Relaxed structures from a DFT study of Pt on Cu's site at the top of the slip by 1/2[1-10] on (110) in Cu (Fm-3m)

They can include metastable forms and reference structures, such as a clean host or a free molecule. Learned potentials proposed many of the starting structures, and made any amorphous part.

A guest at one site (Cu135Pt), relaxed in r2SCAN with the slip held:
136
Lattice="5.0568 -7.1514 0 5.0568 7.1514 0 0 -1.7878 21.5596" pbc="T T T"
Cu 3.792 -5.363 0.71
Cu 6.321 -5.363 0.71
Cu 1.264 -1.789 0.709
Cu 3.793 -1.787 0.71
Cu 6.321 -1.787 0.71
Cu 8.849 -1.789 0.709
Cu 3.793 1.788 0.709
Cu 6.321 1.788 0.709
Cu 5.057 -7.152 1.968
Cu 2.528 -3.576 1.971
Cu 5.057 -3.574 1.971
Cu 7.585 -3.576 1.971
Cu 2.528 0 1.971
Cu 5.057 0 1.972
Cu 7.586 0 1.971
Cu 5.057 3.575 1.969
Cu 3.793 -5.364 3.23
Cu 6.32 -5.364 3.23
Cu 1.263 -1.788 3.229
Cu 3.792 -1.787 3.233
Cu 6.321 -1.787 3.233
Cu 8.85 -1.788 3.229
Cu 3.792 1.788 3.232
Cu 6.321 1.788 3.232
Cu 5.057 -7.152 4.489
Cu 2.528 -3.575 4.488
Cu 5.057 -3.576 4.489
Cu 7.585 -3.575 4.488
Cu 2.529 0 4.488
Cu 5.057 0 4.493
Cu 7.584 0 4.488
Cu 5.057 3.576 4.487
Cu 3.789 -5.365 5.749
Cu 6.324 -5.365 5.749
Cu 1.268 -1.787 5.749
Cu 8.846 -1.787 5.749
Cu 3.794 -1.788 5.757
Cu 6.32 -1.788 5.757
Cu 3.794 1.788 5.756
Cu 6.32 1.788 5.756
Cu 5.057 -7.151 6.989
Cu 2.529 -3.576 7.002
Cu 5.057 -3.58 6.994
Cu 7.585 -3.576 7.002
Cu 2.541 0 6.997
Cu 5.057 0 7.011
Cu 7.572 0 6.997
Cu 5.057 3.581 6.992
Cu 3.771 -5.353 8.285
Cu 6.342 -5.353 8.285
Cu 1.286 -1.799 8.284
Cu 3.801 -1.8 8.311
Cu 6.312 -1.8 8.311
Cu 8.827 -1.799 8.284
Cu 3.801 1.801 8.309
Cu 6.313 1.801 8.309
Cu 2.528 -3.576 9.479
Cu 5.057 -3.591 9.458
Cu 7.585 -3.576 9.479
Cu 2.593 0 9.47
Cu 5.057 0 9.475
Cu 7.521 0 9.47
Cu 5.057 3.592 9.455
Pt 5.057 -7.153 9.58
Cu 2.508 -1.79 10.979
Cu 5.057 -1.8 10.962
Cu 7.606 -1.79 10.979
Cu 2.507 1.79 10.978
Cu 5.057 1.801 10.961
Cu 7.606 1.79 10.978
Cu 5.057 -5.255 11.085
Cu 5.057 5.253 11.085
Cu 1.249 -0.001 12.144
Cu 3.789 0.001 12.117
Cu 6.325 0.001 12.117
Cu 8.864 -0.001 12.144
Cu 3.778 -3.536 12.177
Cu 6.336 -3.536 12.177
Cu 3.776 3.536 12.177
Cu 6.338 3.536 12.177
Cu 5.057 -1.767 13.449
Cu 5.057 1.768 13.448
Cu 5.057 -5.351 13.489
Cu 2.519 -1.774 13.454
Cu 7.595 -1.774 13.454
Cu 2.518 1.774 13.454
Cu 7.596 1.774 13.454
Cu 5.057 5.351 13.489
Cu 3.79 -3.565 14.707
Cu 6.323 -3.565 14.707
Cu 1.259 0 14.705
Cu 3.789 0.001 14.695
Cu 6.325 0.001 14.695
Cu 8.855 0 14.705
Cu 3.79 3.565 14.706
Cu 6.324 3.565 14.706
Cu 5.057 -5.359 15.979
Cu 2.525 -1.786 15.967
Cu 5.057 -1.782 15.964
Cu 7.588 -1.786 15.967
Cu 2.525 1.786 15.967
Cu 5.057 1.783 15.964
Cu 7.588 1.786 15.967
Cu 5.057 5.358 15.978
Cu 3.793 -3.572 17.227
Cu 6.321 -3.572 17.227
Cu 1.264 0 17.228
Cu 3.791 0 17.222
Cu 6.322 0 17.222
Cu 8.85 0 17.228
Cu 3.792 3.572 17.226
Cu 6.322 3.572 17.226
Cu 5.057 -5.362 18.49
Cu 2.528 -1.788 18.488
Cu 5.057 -1.786 18.486
Cu 7.586 -1.788 18.488
Cu 2.527 1.788 18.488
Cu 5.057 1.786 18.486
Cu 7.586 1.788 18.488
Cu 5.057 5.362 18.489
Cu 3.793 -3.575 19.749
Cu 6.321 -3.575 19.749
Cu 1.263 0 19.749
Cu 3.792 0 19.746
Cu 6.322 0 19.746
Cu 8.85 0 19.749
Cu 3.793 3.575 19.748
Cu 6.321 3.575 19.748
Cu 5.057 -5.363 21.01
Cu 2.528 -1.788 21.009
Cu 5.057 -1.787 21.008
Cu 7.585 -1.788 21.009
Cu 2.528 1.788 21.009
Cu 5.057 1.787 21.007
Cu 7.585 1.788 21.009
Cu 5.057 5.363 21.01

A guest at one site (Cu135Pt), relaxed in r2SCAN with the slip held:
136
Lattice="5.0568 -7.1514 0 5.0568 7.1514 0 0 -1.7878 21.5596" pbc="T T T"
Cu 3.794 -5.364 0.712
Cu 6.321 -5.363 0.709
Cu 1.264 -1.789 0.709
Cu 3.792 -1.788 0.709
Cu 6.321 -1.787 0.71
Cu 8.849 -1.788 0.709
Cu 3.791 1.788 0.712
Cu 6.321 1.788 0.71
Cu 5.058 -7.151 1.97
Cu 2.529 -3.576 1.972
Cu 5.058 -3.576 1.971
Cu 7.584 -3.576 1.971
Cu 2.528 0 1.97
Cu 5.057 0.001 1.972
Cu 7.585 0.001 1.972
Cu 5.057 3.575 1.972
Cu 3.794 -5.364 3.237
Cu 6.321 -5.364 3.237
Cu 1.264 -1.788 3.234
Cu 3.793 -1.787 3.231
Cu 6.321 -1.788 3.236
Cu 8.849 -1.787 3.231
Cu 3.792 1.788 3.237
Cu 6.321 1.788 3.236
Cu 5.055 -7.15 4.492
Cu 2.528 -3.578 4.493
Cu 5.055 -3.577 4.492
Cu 7.587 -3.577 4.492
Cu 2.531 0.001 4.492
Cu 5.057 0.002 4.493
Cu 7.585 0.002 4.493
Cu 5.057 3.574 4.493
Cu 3.786 -5.364 5.767
Cu 6.321 -5.363 5.753
Cu 1.264 -1.787 5.756
Cu 3.793 -1.788 5.753
Cu 6.321 -1.788 5.757
Cu 8.849 -1.788 5.753
Cu 3.8 1.788 5.767
Cu 6.321 1.788 5.765
Cu 5.039 -7.169 7.004
Cu 2.523 -3.572 7.007
Cu 5.039 -3.559 7.004
Cu 7.603 -3.559 7.004
Cu 2.546 -0.018 7.004
Cu 5.062 -0.003 7.008
Cu 7.579 -0.003 7.008
Cu 5.062 3.58 7.007
Cu 3.75 -5.364 8.342
Cu 1.264 -1.778 8.31
Cu 3.793 -1.788 8.3
Cu 6.321 -1.797 8.31
Cu 8.849 -1.788 8.3
Cu 3.835 1.788 8.342
Cu 6.321 1.788 8.321
Pt 6.321 -5.365 8.374
Cu 5.008 -7.208 9.526
Cu 2.508 -3.558 9.476
Cu 5.009 -3.52 9.524
Cu 7.633 -3.52 9.524
Cu 2.578 -0.056 9.526
Cu 5.078 -0.017 9.477
Cu 7.564 -0.017 9.477
Cu 5.077 3.593 9.476
Cu 5.07 -5.364 10.966
Cu 2.532 -1.819 11.016
Cu 5.054 -1.757 11.016
Cu 7.588 -1.757 11.016
Cu 2.516 1.788 10.966
Cu 5.046 1.788 10.961
Cu 7.596 1.788 10.961
Cu 5.054 5.332 11.016
Cu 3.804 -3.587 12.144
Cu 6.321 -3.568 12.132
Cu 1.264 -0.008 12.133
Cu 3.783 0.011 12.144
Cu 8.859 0.011 12.144
Cu 3.781 3.564 12.144
Cu 6.321 0.024 12.15
Cu 6.321 3.553 12.15
Cu 5.064 -5.364 13.44
Cu 2.522 1.787 13.44
Cu 5.052 1.788 13.445
Cu 7.59 1.788 13.445
Cu 2.528 -1.791 13.458
Cu 5.057 -1.784 13.458
Cu 7.585 -1.784 13.458
Cu 5.057 5.36 13.458
Cu 3.794 -3.578 14.694
Cu 6.321 -3.576 14.692
Cu 1.264 0 14.692
Cu 3.791 0.002 14.695
Cu 6.321 0.004 14.697
Cu 8.851 0.002 14.695
Cu 3.791 3.573 14.694
Cu 6.321 3.572 14.697
Cu 5.056 -5.364 15.957
Cu 2.529 -1.789 15.963
Cu 5.057 -1.787 15.963
Cu 7.585 -1.787 15.963
Cu 2.529 1.788 15.957
Cu 5.056 1.788 15.961
Cu 7.586 1.788 15.961
Cu 5.057 5.363 15.963
Cu 3.793 -3.575 17.22
Cu 6.321 -3.577 17.218
Cu 1.264 0.001 17.217
Cu 3.792 0 17.221
Cu 6.321 0 17.221
Cu 8.85 0 17.221
Cu 3.792 3.576 17.22
Cu 6.321 3.575 17.22
Cu 5.057 -5.363 18.481
Cu 2.528 -1.787 18.483
Cu 5.057 -1.789 18.483
Cu 7.585 -1.789 18.483
Cu 2.528 1.788 18.481
Cu 5.056 1.788 18.482
Cu 7.586 1.788 18.482
Cu 5.057 5.364 18.483
Cu 3.792 -3.576 19.745
Cu 6.321 -3.576 19.746
Cu 1.264 0 19.745
Cu 3.792 0 19.746
Cu 6.321 0 19.746
Cu 8.85 0 19.746
Cu 3.793 3.576 19.745
Cu 6.321 3.575 19.744
Cu 5.057 -5.363 21.006
Cu 2.528 -1.788 21.006
Cu 5.056 -1.787 21.007
Cu 7.586 -1.787 21.007
Cu 2.529 1.789 21.006
Cu 5.057 1.787 21.007
Cu 7.585 1.787 21.007
Cu 5.057 5.363 21.006

A guest at one site (Cu135Pt), relaxed in r2SCAN with the slip held:
136
Lattice="5.0568 -7.1514 0 5.0568 7.1514 0 0 -1.7878 21.5596" pbc="T T T"
Cu 3.793 -5.362 0.703
Cu 6.32 -5.362 0.703
Cu 1.263 -1.789 0.703
Cu 3.792 -1.786 0.708
Cu 6.321 -1.786 0.708
Cu 8.85 -1.789 0.703
Cu 3.793 1.786 0.707
Cu 6.321 1.786 0.707
Cu 5.057 -7.152 1.958
Cu 2.528 -3.575 1.965
Cu 5.057 -3.574 1.969
Cu 7.585 -3.575 1.965
Cu 2.528 0 1.969
Cu 5.057 0 1.974
Cu 7.586 0 1.969
Cu 5.057 3.574 1.968
Cu 3.79 -5.362 3.224
Cu 6.324 -5.362 3.224
Cu 1.267 -1.79 3.225
Cu 3.793 -1.787 3.235
Cu 6.321 -1.787 3.235
Cu 8.846 -1.79 3.225
Cu 3.792 1.786 3.234
Cu 6.321 1.786 3.234
Cu 5.057 -7.151 4.451
Cu 2.528 -3.576 4.49
Cu 5.057 -3.574 4.49
Cu 7.585 -3.576 4.49
Cu 2.536 0 4.494
Cu 5.057 0 4.501
Cu 7.577 0 4.494
Cu 5.057 3.574 4.489
Cu 3.771 -5.337 5.745
Cu 6.342 -5.337 5.745
Cu 1.286 -1.815 5.746
Cu 8.828 -1.815 5.746
Cu 3.8 -1.798 5.766
Cu 6.314 -1.798 5.766
Cu 3.799 1.798 5.765
Cu 6.314 1.798 5.765
Pt 5.057 -7.152 7.028
Cu 2.529 -3.576 7.025
Cu 5.057 -3.583 7.022
Cu 7.585 -3.576 7.025
Cu 2.573 0 7.018
Cu 5.057 0 7.014
Cu 7.541 0 7.018
Cu 5.057 3.583 7.022
Cu 3.798 -1.797 8.33
Cu 6.316 -1.797 8.33
Cu 3.798 1.797 8.329
Cu 6.316 1.797 8.329
Cu 3.775 -5.349 8.371
Cu 6.338 -5.349 8.371
Cu 1.282 -1.803 8.372
Cu 8.832 -1.803 8.372
Cu 2.529 -3.575 9.501
Cu 5.057 -3.567 9.496
Cu 7.585 -3.575 9.501
Cu 2.558 0 9.493
Cu 5.057 0 9.476
Cu 7.555 0 9.493
Cu 5.057 3.566 9.495
Cu 5.057 -7.152 9.573
Cu 5.057 -5.335 11.003
Cu 2.519 -1.786 10.984
Cu 5.057 -1.778 10.984
Cu 7.595 -1.786 10.984
Cu 2.518 1.786 10.984
Cu 5.057 1.778 10.984
Cu 7.596 1.786 10.984
Cu 5.057 5.335 11.003
Cu 3.791 -3.565 12.145
Cu 6.323 -3.565 12.145
Cu 1.255 0 12.135
Cu 3.787 0 12.138
Cu 6.326 0 12.138
Cu 8.859 0 12.135
Cu 3.79 3.565 12.144
Cu 6.324 3.565 12.144
Cu 2.525 -1.786 13.447
Cu 5.057 -1.783 13.448
Cu 7.588 -1.786 13.447
Cu 2.525 1.785 13.447
Cu 5.057 1.783 13.448
Cu 7.588 1.785 13.447
Cu 5.057 -5.36 13.456
Cu 5.057 5.36 13.455
Cu 3.792 -3.573 14.693
Cu 6.321 -3.573 14.693
Cu 1.264 0 14.691
Cu 3.792 0 14.691
Cu 6.322 0 14.691
Cu 8.85 0 14.691
Cu 3.792 3.573 14.692
Cu 6.322 3.573 14.692
Cu 5.057 -5.362 15.96
Cu 2.527 -1.788 15.959
Cu 5.057 -1.787 15.96
Cu 7.586 -1.788 15.959
Cu 2.528 1.788 15.959
Cu 5.057 1.787 15.958
Cu 7.586 1.788 15.959
Cu 5.057 5.363 15.959
Cu 3.793 -3.576 17.217
Cu 6.321 -3.576 17.217
Cu 1.264 0 17.217
Cu 3.792 0 17.216
Cu 6.322 0 17.216
Cu 8.85 0 17.217
Cu 3.793 3.575 17.216
Cu 6.32 3.575 17.216
Cu 5.057 -5.362 18.481
Cu 2.528 -1.788 18.481
Cu 5.057 -1.788 18.481
Cu 7.585 -1.788 18.481
Cu 2.529 1.788 18.48
Cu 5.057 1.787 18.479
Cu 7.585 1.788 18.48
Cu 5.057 5.363 18.479
Cu 3.792 -3.575 19.743
Cu 6.322 -3.575 19.743
Cu 1.264 0.001 19.74
Cu 3.792 -0.001 19.742
Cu 6.321 -0.001 19.742
Cu 8.849 0.001 19.74
Cu 3.793 3.574 19.74
Cu 6.321 3.574 19.74
Cu 5.057 -5.361 21.004
Cu 2.527 -1.788 21.005
Cu 5.057 -1.788 21.006
Cu 7.587 -1.788 21.005
Cu 2.529 1.788 21.004
Cu 5.057 1.785 21.003
Cu 7.585 1.788 21.004
Cu 5.057 5.364 20.998

A guest at one site (Cu135Pt), relaxed in r2SCAN with the slip held:
136
Lattice="5.0568 -7.1514 0 5.0568 7.1514 0 0 -1.7878 21.5596" pbc="T T T"
Pt 6.321 -5.364 0.715
Cu 1.264 -1.79 0.715
Cu 3.793 -1.788 0.715
Cu 6.321 -1.786 0.715
Cu 8.849 -1.788 0.715
Cu 3.837 1.788 0.715
Cu 6.321 1.788 0.715
Cu 8.805 1.788 0.715
Cu 5.036 -7.18 2.007
Cu 2.522 -3.57 1.986
Cu 5.036 -3.547 2.006
Cu 7.606 -3.547 2.006
Cu 2.549 -0.029 2.007
Cu 5.063 -0.006 1.986
Cu 7.579 -0.006 1.986
Cu 5.063 3.581 1.986
Cu 6.321 1.788 3.248
Cu 3.786 -5.363 3.255
Cu 6.321 -5.364 3.296
Cu 1.264 -1.792 3.26
Cu 3.793 -1.788 3.26
Cu 6.321 -1.784 3.26
Cu 8.849 -1.788 3.26
Cu 3.799 1.788 3.255
Cu 5.054 -7.154 4.524
Cu 2.528 -3.577 4.515
Cu 5.054 -3.573 4.523
Cu 7.588 -3.573 4.523
Cu 2.531 -0.003 4.524
Cu 5.056 0.002 4.515
Cu 7.585 0.002 4.515
Cu 5.057 3.574 4.515
Cu 3.793 -5.364 5.784
Cu 6.321 -5.363 5.792
Cu 1.264 -1.79 5.785
Cu 3.793 -1.788 5.788
Cu 6.321 -1.786 5.785
Cu 8.849 -1.788 5.788
Cu 3.792 1.788 5.784
Cu 6.321 1.788 5.78
Cu 5.057 -7.152 7.031
Cu 2.528 -3.577 7.027
Cu 5.057 -3.575 7.031
Cu 7.585 -3.575 7.031
Cu 2.528 -0.001 7.031
Cu 5.057 0.001 7.027
Cu 7.585 0.001 7.027
Cu 5.057 3.575 7.027
Cu 3.793 -5.364 8.335
Cu 6.321 -5.363 8.34
Cu 1.264 -1.789 8.337
Cu 3.793 -1.788 8.337
Cu 6.321 -1.787 8.337
Cu 8.849 -1.788 8.337
Cu 3.792 1.788 8.335
Cu 6.321 1.788 8.335
Cu 5.056 -7.152 9.49
Cu 2.528 -3.576 9.489
Cu 5.056 -3.575 9.491
Cu 7.586 -3.575 9.491
Cu 2.529 0 9.49
Cu 5.057 0 9.489
Cu 7.585 0 9.489
Cu 5.057 3.575 9.489
Cu 5.058 -5.364 10.976
Cu 2.528 -1.788 10.975
Cu 5.057 -1.788 10.975
Cu 7.585 -1.788 10.975
Cu 2.527 1.788 10.976
Cu 5.056 1.788 10.974
Cu 7.586 1.788 10.974
Cu 5.057 5.363 10.975
Cu 3.792 -3.576 12.128
Cu 6.321 -3.575 12.13
Cu 1.264 0 12.129
Cu 3.793 0 12.129
Cu 6.321 0 12.128
Cu 8.849 0 12.129
Cu 3.793 3.576 12.128
Cu 6.321 3.575 12.127
Cu 5.057 -5.363 13.435
Cu 2.528 -1.789 13.435
Cu 5.057 -1.787 13.436
Cu 7.585 -1.787 13.436
Cu 2.529 1.788 13.435
Cu 5.057 1.787 13.436
Cu 7.585 1.787 13.436
Cu 5.057 5.363 13.435
Cu 3.793 -3.576 14.679
Cu 6.321 -3.574 14.68
Cu 1.264 0 14.677
Cu 3.792 0 14.681
Cu 6.321 0 14.681
Cu 8.85 0 14.681
Cu 3.793 3.576 14.679
Cu 6.321 3.574 14.679
Cu 5.057 -5.363 15.944
Cu 2.528 -1.789 15.944
Cu 5.057 -1.787 15.948
Cu 7.585 -1.787 15.948
Cu 2.528 1.789 15.944
Cu 5.057 1.787 15.948
Cu 7.585 1.787 15.948
Cu 5.057 5.363 15.944
Cu 3.792 -3.575 17.202
Cu 6.321 -3.574 17.206
Cu 1.264 0 17.198
Cu 3.792 0 17.206
Cu 6.321 0 17.209
Cu 8.85 0 17.206
Cu 3.793 3.576 17.202
Cu 6.321 3.574 17.205
Cu 5.054 -5.361 18.462
Cu 2.531 -1.791 18.463
Cu 5.057 -1.786 18.471
Cu 7.585 -1.786 18.471
Cu 2.531 1.791 18.462
Cu 5.057 1.786 18.471
Cu 7.585 1.786 18.471
Cu 5.054 5.361 18.463
Cu 3.793 -3.576 19.73
Cu 6.321 -3.571 19.731
Cu 1.264 0.001 19.694
Cu 3.799 0 19.735
Cu 6.321 0 19.742
Cu 8.843 0 19.735
Cu 3.792 3.575 19.73
Cu 6.321 3.572 19.73
Cu 5.036 -5.335 20.982
Cu 2.549 -1.817 20.983
Cu 5.063 -1.794 21.003
Cu 7.579 -1.794 21.003
Cu 2.549 1.817 20.982
Cu 5.063 1.794 21.003
Cu 7.579 1.794 21.003
Cu 5.036 5.335 20.983

A guest at one site (Cu135Pt), relaxed in r2SCAN with the slip held:
136
Lattice="5.0568 -7.1514 0 5.0568 7.1514 0 0 -1.7878 21.5596" pbc="T T T"
Cu 3.772 -5.392 0.743
Cu 6.342 -5.392 0.743
Cu 1.258 -1.782 0.721
Cu 3.772 -1.759 0.742
Cu 6.342 -1.759 0.742
Cu 8.855 -1.782 0.721
Cu 3.798 1.782 0.722
Cu 6.315 1.782 0.722
Cu 5.057 -7.156 1.994
Cu 2.522 -3.575 1.99
Cu 5.057 -3.576 2.031
Cu 7.592 -3.575 1.99
Cu 2.528 0 1.995
Cu 5.057 0.004 1.995
Cu 7.585 0 1.995
Cu 5.057 3.576 1.983
Cu 3.79 -5.366 3.263
Cu 6.324 -5.366 3.263
Cu 1.264 -1.789 3.254
Cu 3.79 -1.785 3.263
Cu 6.324 -1.785 3.263
Cu 8.849 -1.789 3.254
Cu 3.792 1.79 3.255
Cu 6.321 1.79 3.255
Cu 5.057 -7.153 4.515
Cu 2.529 -3.576 4.515
Cu 5.057 -3.575 4.524
Cu 7.585 -3.576 4.515
Cu 2.528 0 4.519
Cu 5.057 0.002 4.516
Cu 7.585 0 4.519
Cu 5.057 3.576 4.511
Cu 3.793 -5.364 5.785
Cu 6.32 -5.364 5.785
Cu 1.264 -1.789 5.782
Cu 3.793 -1.787 5.785
Cu 6.32 -1.787 5.785
Cu 8.849 -1.789 5.782
Cu 3.793 1.789 5.782
Cu 6.321 1.789 5.782
Cu 5.057 -7.152 7.026
Cu 2.529 -3.576 7.025
Cu 5.057 -3.576 7.03
Cu 7.584 -3.576 7.025
Cu 2.528 0 7.027
Cu 5.057 0.001 7.027
Cu 7.585 0 7.027
Cu 5.057 3.576 7.025
Cu 3.793 -5.364 8.335
Cu 6.321 -5.364 8.335
Cu 1.264 -1.788 8.334
Cu 3.793 -1.787 8.336
Cu 6.321 -1.787 8.336
Cu 8.849 -1.788 8.334
Cu 3.792 1.788 8.334
Cu 6.321 1.788 8.334
Cu 5.057 -7.152 9.486
Cu 2.528 -3.576 9.486
Cu 5.057 -3.575 9.488
Cu 7.586 -3.576 9.486
Cu 2.529 0 9.487
Cu 5.057 0.001 9.488
Cu 7.585 0 9.487
Cu 5.057 3.575 9.486
Cu 5.057 -5.364 10.972
Cu 2.528 -1.788 10.973
Cu 5.057 -1.787 10.974
Cu 7.586 -1.788 10.973
Cu 2.529 1.788 10.974
Cu 5.057 1.788 10.974
Cu 7.585 1.788 10.974
Cu 5.057 5.363 10.972
Cu 3.793 -3.575 12.125
Cu 6.321 -3.575 12.125
Cu 1.264 -0.001 12.124
Cu 3.792 0 12.126
Cu 6.321 0 12.126
Cu 8.849 -0.001 12.124
Cu 3.792 3.576 12.126
Cu 6.321 3.576 12.126
Cu 5.057 -5.364 13.43
Cu 2.528 -1.788 13.433
Cu 5.057 -1.787 13.434
Cu 7.585 -1.788 13.433
Cu 2.527 1.788 13.435
Cu 5.057 1.788 13.435
Cu 7.586 1.788 13.435
Cu 5.057 5.362 13.433
Cu 3.793 -3.575 14.675
Cu 6.32 -3.575 14.675
Cu 1.264 -0.001 14.675
Cu 3.793 0.001 14.679
Cu 6.321 0.001 14.679
Cu 8.85 -0.001 14.675
Cu 3.793 3.575 14.678
Cu 6.321 3.575 14.678
Cu 5.057 -5.364 15.936
Cu 2.528 -1.788 15.942
Cu 5.057 -1.786 15.945
Cu 7.585 -1.788 15.942
Cu 2.528 1.788 15.945
Cu 5.057 1.788 15.949
Cu 7.586 1.788 15.945
Cu 5.057 5.362 15.944
Cu 3.79 -3.573 17.197
Cu 6.324 -3.573 17.197
Cu 1.267 -0.002 17.198
Cu 3.793 0.002 17.206
Cu 6.321 0.002 17.206
Cu 8.847 -0.002 17.198
Cu 3.792 3.574 17.205
Cu 6.321 3.574 17.205
Cu 5.057 -5.363 18.429
Cu 2.528 -1.788 18.465
Cu 5.057 -1.783 18.466
Cu 7.585 -1.788 18.465
Cu 2.535 1.787 18.47
Cu 5.057 1.788 18.477
Cu 7.579 1.787 18.47
Cu 5.057 5.36 18.466
Cu 3.772 -3.547 19.717
Cu 6.342 -3.547 19.717
Cu 1.285 -0.029 19.718
Cu 3.799 -0.006 19.739
Cu 6.315 -0.006 19.739
Cu 8.829 -0.029 19.718
Cu 3.798 3.582 19.738
Cu 6.315 3.582 19.738
Pt 5.057 -5.364 21.01
Cu 2.528 -1.788 21.01
Cu 5.057 -1.786 21.01
Cu 7.585 -1.788 21.01
Cu 2.573 1.788 21.01
Cu 5.057 1.788 21.01
Cu 7.541 1.788 21.01
Cu 5.057 5.362 21.01
